Relaxed structures from a DFT study of amorphous Ti35Al15N50

They can include metastable forms and reference structures, such as a clean host or a free molecule. Learned potentials proposed many of the starting structures, and made any amorphous part.

A host's cell (18 Al, 60 N and 42 Ti atoms), relaxed in r2SCAN with forces of up to 0.18 eV/Å left:
120
Lattice="10.8903 0.0109 0.2212 0.0112 11.0029 0.2859 0.2182 0.2898 10.8402" pbc="T T T"
N 10.017 4.048 0.311
N 2.974 0.065 0.457
Ti 4.428 9.889 0.645
Ti 5.229 2.309 0.657
Ti 7.208 6.861 0.667
Ti 1.275 7.551 0.653
N 4.544 4.483 0.829
N 0.146 9.299 0.925
N 0.1 6.205 0.996
Ti 4.404 6.618 1.189
N 6.953 8.872 1.248
Ti 10.263 0.138 1.361
N 1.806 3.823 1.354
Ti 7.456 0.602 1.653
N 6.895 2.606 1.73
Ti 0.067 2.812 1.705
Ti 8.897 8.863 1.744
N 4.168 8.493 2.03
N 9.296 1.666 2.131
Ti 9.419 5.353 2.103
Al 2.582 0.727 2.191
N 4.002 1.932 2.244
Ti 6.378 4.587 2.245
Ti 3.547 3.874 2.459
Ti 1.257 5.418 2.521
N 5.991 6.618 2.563
Al 5.911 8.693 2.784
N 0.888 1.193 2.986
N 9.16 7.348 2.976
N 1.427 7.451 3.023
N 8.75 10.319 3.026
Ti 8.354 2.919 3.244
Ti 5.669 2.174 3.365
N 10.601 4.189 3.396
Al 2.896 8.519 3.376
N 6.074 10.91 3.386
Ti 9.824 0.585 3.849
Ti 7.481 6.727 3.826
N 2.903 10.353 3.845
N 5.098 4.042 3.863
N 8.063 4.861 3.93
N 2.673 5.014 3.885
Al 10.675 7.945 4.035
Ti 4.648 5.993 4.119
Al 4.541 11.013 4.439
N 6.806 8.51 4.505
Al 7.451 10.213 4.455
N 7.181 2.236 4.75
Ti 0.42 2.663 4.657
N 10.762 9.653 4.782
Al 1.333 10.773 4.81
Al 9.811 5 4.903
N 3.507 7.609 4.979
Ti 1.912 6.309 5.098
Ti 6.613 4.149 5.232
N 10.671 6.59 5.401
Ti 3.419 3.848 5.453
N 6.052 6.075 5.687
N 10.625 0.96 5.812
N 1.979 2.528 5.875
Ti 5.922 1.421 6.049
Ti 8.761 2.156 6.043
N 8.158 10.834 6.072
N 10.206 3.763 6.219
Al 6.618 7.819 6.201
Ti 3.498 9.107 6.335
Al 9.898 10.12 6.343
N 4.753 10.691 6.291
Ti 3.377 1.224 6.646
N 4.805 2.959 6.606
N 2.033 10.513 6.615
N 2.659 5.272 6.789
Ti 4.199 6.51 6.787
N 7.685 3.843 6.987
Al 10.001 6.977 7.076
Ti 0.938 1.115 7.23
Ti 1.075 4.059 7.153
N 8.073 7.154 7.258
N 5.233 8.302 7.335
Al 7.871 0.249 7.648
Ti 6.961 5.542 7.672
N 2.7 7.873 7.664
N 10.146 8.812 7.66
N 6.022 0.879 8
Ti 1.147 9.192 7.975
Al 5.571 9.999 8.07
Ti 3.968 3.972 8.197
Ti 9.401 4.009 8.184
N 10.701 5.708 8.344
N 5.064 5.592 8.443
N 2.773 1.331 8.517
Ti 6.842 2.665 8.453
N 10.969 2.778 8.537
Al 8.439 8.349 8.623
Ti 1.852 6.456 8.691
N 7.332 9.746 8.844
N 0.392 10.805 8.944
N 2.236 4.401 9.287
Ti 4.455 7.752 9.259
Ti 4.573 1.109 9.383
Ti 9.862 1.353 9.492
N 8.429 2.613 9.539
N 5.17 3.052 9.547
N 7.723 5.103 9.473
N 0.76 7.895 9.561
N 4.493 9.752 9.634
Ti 1.787 0.484 9.988
Al 0.784 3.446 9.958
Al 5.89 5.168 10.128
Ti 10.248 6.367 10.316
Ti 10.445 9.389 10.258
N 8.978 7.92 10.399
N 3.076 6.891 10.465
N 5.854 7.141 10.491
Al 7.336 10.334 10.61
N 0.632 1.757 10.798
Al 2.95 5.029 10.89
N 6.056 0.633 10.96
Ti 8.318 3.951 11.025
N 9.028 10.982 11.121

A host's cell (18 Al, 60 N and 42 Ti atoms), relaxed in r2SCAN with forces of up to 0.14 eV/Å left:
120
Lattice="10.8072 0.0812 0.0307 0.0777 10.971 -0.2084 0.0383 -0.2111 11.323" pbc="T T T"
Al 3.493 6.926 -0.068
N 9.212 7.608 -0.068
N 5.018 0.432 0.03
Ti 9.837 3.991 0.014
N 1.034 4.139 -0.004
Ti 5.829 5.027 -0.027
N 7.929 4.722 0.266
N 0.823 0.985 0.491
Ti 9.335 1.342 0.805
N 5.316 7.08 0.752
N 7.323 1.876 0.915
Ti 5.443 2.314 0.934
N 3.194 9.723 0.981
Al 2.356 4.765 1.126
Ti 9.274 9.458 1.156
Al 1.598 10.629 1.42
N 0.417 9.144 1.477
Ti 4.651 10.696 1.52
Ti 9.134 6.57 1.757
N 9.741 2.963 1.882
N 5.602 4.206 1.853
Ti 7.7 3.649 1.953
Ti 6.26 8.338 1.961
N 2.894 6.234 2.251
Ti 1.365 7.574 2.271
N 9.12 0.177 2.418
N 4.294 1.579 2.427
N 8.237 8.241 2.413
Ti 4.833 5.948 2.489
N 1.902 3.726 2.673
N 10.859 6.408 2.864
Ti 10.477 4.325 2.955
N 5.915 10.065 3.008
Al 2.517 2.046 3.102
N 8.488 5.337 3.267
N 1.51 0.49 3.393
Ti 7.905 10.132 3.352
Ti 4.933 3.292 3.486
Ti 9.368 1.733 3.648
N 5.729 7.296 3.697
Al 2.538 5.043 3.855
Ti 7.722 7.159 4.068
N 1.41 8.25 4.091
Ti 0.453 10.157 4.074
Ti 5.057 0.654 4.3
N 4.342 4.947 4.258
N 10.141 3.379 4.593
N 3.526 2.195 4.714
Al 6.99 2.277 4.771
Al 0.374 6.825 4.773
Ti 5.644 8.984 4.801
N 9.656 0.229 5.049
Ti 8.367 4.468 5.009
N 7.729 9.049 4.978
N 3.993 10.128 4.966
Ti 2.555 0.554 5.345
Al 5.313 6.096 5.317
N 1.471 5.337 5.392
Ti 2.604 8.839 5.547
N 7.145 6.076 5.833
Al 0.21 4.026 5.993
N 1.164 10.256 5.964
Ti 8.106 10.888 5.95
N 6.021 1.088 6.09
N 10.073 7.572 6.161
Ti 4.381 2.542 6.431
N 4.112 6.604 6.555
Ti 7.92 8.024 6.695
Ti 10.633 1.058 6.771
N 9.417 4.814 6.821
Ti 4.803 10.791 6.784
N 5.84 8.898 6.925
Al 2.725 5.453 6.952
N 3.098 1.123 7.156
Ti 10.505 9.263 7.242
N 8.844 1.551 7.324
N 0.58 2.754 7.288
N 2.66 8.608 7.427
Ti 6.98 1.981 7.693
N 3.518 3.863 7.686
Ti 7.426 5.359 7.692
N 8.561 9.726 7.701
Al 4.399 7.938 7.759
Ti 10.253 6.359 7.858
Ti 2.238 10.476 7.935
Al 2.229 2.499 8.044
N 1.502 5.878 8.32
Ti 9.536 3.36 8.403
N 8.386 6.914 8.38
Ti 6.655 9.926 8.421
N 0.206 0.093 8.496
N 7.596 3.628 8.581
N 4.296 10.426 8.73
N 10.738 8.167 8.866
Ti 1.92 7.741 8.964
Ti 8.988 0.48 9.073
N 6.946 0.851 9.422
Ti 8.827 8.583 9.453
Al 3.905 3.759 9.603
N 10.072 4.983 9.588
N 6.446 5.871 9.62
Ti 4.875 1.151 9.683
N 4.072 7.796 9.725
N 2.858 2.154 9.772
N 1.832 9.548 9.907
Al 1.066 5.282 10.044
N 6.887 8.978 10.113
Al 0.497 10.768 10.113
N 9.542 2.219 10.205
Ti 8.44 5.898 10.211
Ti 7.487 2.619 10.345
Al 5.847 7.47 10.292
N 5.464 3.046 10.405
Al 3.655 9.618 10.384
N 9.51 10.259 10.663
Ti 0.305 8.164 10.878
Al 1.597 2.214 11.048
N 3.655 4.888 11.03
N 1.625 6.806 11.08
Ti 7.047 -0.126 11.182

A host's cell (18 Al, 60 N and 42 Ti atoms), relaxed in r2SCAN:
120
Lattice="10.9604 0.0214 -0.0928 0.0251 11.1713 -0.1283 -0.0965 -0.1298 11.0848" pbc="T T T"
Al 9.007 9.358 0.015
Ti 7.6 6.951 0.227
Ti 4.213 11.05 0.245
N 3.272 3.58 0.257
Al 10.333 4.794 0.471
N 10.855 9.271 0.518
Ti 6.955 0.451 0.562
N 10.891 1.171 0.572
Ti 1.98 1.85 0.662
N 6.043 4.066 0.674
N 5.719 9.801 0.668
Ti 4.765 7.854 1.087
N 9.173 6.139 1.152
N 2.508 0.048 1.278
Ti 1.87 9.307 1.331
N 8.526 10.62 1.399
N 5.189 1.26 1.511
N 7.921 2.045 1.493
N 4.002 5.948 1.535
Al 9.775 2.349 1.58
Ti 10.546 10.943 1.679
N 0.984 7.306 1.771
Ti 7.135 9.203 1.856
N 10.434 3.95 2.188
Ti 3.244 4.082 2.192
N 6.421 7.372 2.152
Ti 10.026 7.623 2.202
Ti 6.265 2.845 2.293
N 1.952 2.484 2.535
N 3.525 8.606 2.531
Ti 2.572 6.801 2.565
Ti 5.78 5.589 2.716
Al 9.086 5.109 2.766
Al 2.276 0.711 3.076
Ti 8.072 0.716 3.133
N 7.391 4.447 3.105
Al 5.273 0.419 3.244
N 9.907 1.196 3.228
N 1.066 10.366 3.169
N 4.65 3.803 3.427
Al 0.859 3.658 3.488
N 6.32 10.053 3.49
N 2.075 5.143 3.654
N 9.239 8.857 3.66
N 10.098 6.307 3.81
Ti 5.136 8.326 3.907
N 6.482 1.732 4.069
Ti 2.39 9.092 4.104
N 3.739 0.772 4.23
N 4.983 6.343 4.417
Al 10.736 9.828 4.42
Al 7.751 9.481 4.613
Ti 0.924 6.54 4.836
Ti 7.385 3.647 4.901
Al 3.504 5.297 4.916
Al 10.22 1.608 5.022
Ti 4.744 2.692 4.975
N 0.467 3.068 5.234
N 0.893 8.443 5.202
Ti 9.03 7.158 5.304
N 8.322 11.042 5.319
N 3.862 9.254 5.444
N 8.096 5.445 5.542
N 6.864 8.149 5.569
N 8.789 2.581 5.779
Ti 6.383 6.281 5.85
Al 3.737 -0.006 5.908
N 10.876 0.023 5.853
Ti 6.876 1.022 5.905
Ti 9.786 4.473 6.065
N 3.523 3.82 6.217
N 2.622 6.43 6.184
N 10.696 6.23 6.406
N 6.249 2.95 6.484
Ti 1.805 2.817 6.575
N 5.396 0.055 6.717
Al 3.035 8.132 6.673
N 9.314 8.704 6.705
Ti 5.697 9.236 6.854
N 2.459 0.914 7.016
Ti 9.406 10.777 6.972
Ti 0.138 8.014 7.125
Al 1.139 10.823 7.197
Al 2.698 5.157 7.435
N 6.059 5.629 7.634
Ti 8.194 2.669 7.686
N 1.807 9.123 7.745
Ti 5.111 3.729 7.832
N 1.21 4.163 7.871
N 9.144 4.415 7.92
N 4.421 8.157 8.034
N 6.919 9.742 8.302
N 9.33 1.265 8.369
Ti 10.665 5.556 8.423
Ti 8.658 8.38 8.554
Ti 5.507 0.492 8.712
Al 7.625 5.296 8.73
Al 4.912 6.54 8.733
N 4.318 2.23 8.856
Ti 2.848 1.052 9.009
N 3.633 5.183 9.036
N 10.673 7.548 8.958
Al 3.11 9.033 9.095
Ti 7.96 0.018 9.266
N 9.46 9.947 9.343
N 4.055 10.577 9.376
Ti 0.396 9.433 9.516
N 1.381 2.178 9.812
Ti 1.996 4.063 9.819
N 6.707 1.596 9.941
Ti 10.471 1.822 9.877
Ti 5.917 8.997 9.911
N 5.515 6.951 10.445
N 0.612 5.234 10.466
N 2.111 8.459 10.519
N 9.465 3.219 10.696
Ti 0.598 7.221 10.84
Ti 4.81 2.314 10.852
Ti 7.509 3.044 10.883
Ti 4.578 5.063 10.979

A host's cell (18 Al, 60 N and 42 Ti atoms), relaxed in r2SCAN with forces of up to 0.11 eV/Å left:
120
Lattice="11.1616 0.1863 0.2538 0.1895 11.0272 0.0002 0.2558 0.0002 11.3356" pbc="T T T"
Al 0.817 5.363 0.211
Al 3.622 5.967 0.32
Ti 8.303 4.209 0.393
N 10.188 6.127 0.37
Al 2.517 2.924 0.531
N 2.018 6.797 0.735
Ti 6.201 6.998 0.844
N 10.429 1.098 0.885
N 0.882 3.726 1.086
Al 9.295 10.81 1.134
Ti 8.989 7.224 1.199
N 10.006 9.069 1.306
Al 4.206 9.22 1.497
N 4.912 5.545 1.586
N 7.646 5.754 1.572
N 4.753 11.056 1.699
Ti 4.989 1.995 1.811
Al 10.639 2.717 1.779
N 7.614 0.415 1.953
N 5.911 8.528 1.965
N 3.278 2.833 2.298
N 8.894 3.366 2.33
Al 6.471 10.299 2.318
Ti 6.259 4.663 2.454
Al 2.158 7.084 2.61
Al 7.724 1.969 2.892
N 3.37 8.586 3.011
Ti 1.681 3.7 3.073
Al 10.433 8.703 3.079
N 0.196 2.191 3.181
N 9.284 7.16 3.224
N 6.022 2.764 3.339
Ti 8.808 5.269 3.399
N 0.812 7.913 3.601
N 2.166 5.525 3.67
Ti 4.087 11.024 3.706
Ti 5.203 8.416 4.069
N 5.878 10.245 4.066
Ti 4.107 2.8 4.179
N 7.097 5.29 4.258
N 9.489 9.629 4.442
N 2.26 10.883 4.546
Al 1.046 1.347 4.567
Ti 9.839 2.722 4.577
Ti 2.158 9.042 4.562
N 8.026 1.736 4.838
N 2.087 2.907 4.934
N 9.93 4.58 4.857
Ti 8.73 7.955 4.894
Ti 6.725 3.582 5.098
Ti 6.26 0.649 5.211
Al 3.3 5.43 5.192
Ti 0.663 6.725 5.241
N 4.287 1.214 5.284
N 4.311 7.007 5.271
N 6.861 7.934 5.361
N 4.775 4.191 5.628
Ti 9.308 11.049 5.676
N 10.64 1.411 5.838
Ti 6.013 6.204 5.771
N 9.957 7.008 6.176
N 1.856 5.44 6.428
N 1.514 8.053 6.387
Ti 3.429 10.907 6.417
Ti 1.383 3.645 6.559
Al 9.55 5.136 6.63
Ti 3.615 8.195 6.721
N 7.432 10.941 6.78
Ti 4.413 2.539 6.886
N 7.901 4.069 6.912
Ti 7.589 2.029 7.102
Ti 6.585 8.581 7.216
N 4.864 9.699 7.214
N 1.648 0.145 7.493
N 10.433 10.133 7.643
N 10.765 3.856 7.673
N 6.281 6.43 7.727
Ti 10.854 1.025 7.753
Ti 9.822 8.109 7.855
Ti 1.15 9.364 7.944
Ti 5.571 0.29 8.004
N 2.578 3.059 8.062
Ti 6.308 4.321 8.12
Ti 1.73 6.616 8.096
N 5.841 2.322 8.223
Ti 8.697 10.704 8.395
N 9.212 6.022 8.644
N 8.066 8.702 8.58
N 8.751 1.742 8.702
N 2.975 8.127 8.743
Ti 2.422 1.287 8.837
Ti 8.892 3.849 8.807
Ti 4.646 6.683 8.794
Al 3.112 4.539 9.133
Ti 0.389 3.398 9.168
Ti 4.571 9.285 9.236
Ti 7.55 6.791 9.287
N 11.161 7.945 9.325
N 0.403 1.423 9.375
N 1.168 5.202 9.577
Ti 6.82 1.941 9.867
Al 10.588 6.236 9.87
N 6.292 10.665 9.869
N 7.251 4.189 9.991
Al 7.679 9.442 10.343
N 1.164 9.783 10.295
Ti 9.764 1.563 10.408
N 9.981 3.614 10.521
N 9.25 10.488 10.54
N 5.301 6.735 10.575
Ti 2.388 8.38 10.617
Al 10.672 9.203 10.75
N 2.672 1.295 10.923
N 3.573 4.298 10.916
Ti 4.488 0.382 11.022
Al 1.023 0.455 10.978
Ti 5.604 4.092 11.123
N 7.939 7.78 11.108
N 3.845 9.411 11.135
N 5.395 2.155 11.201
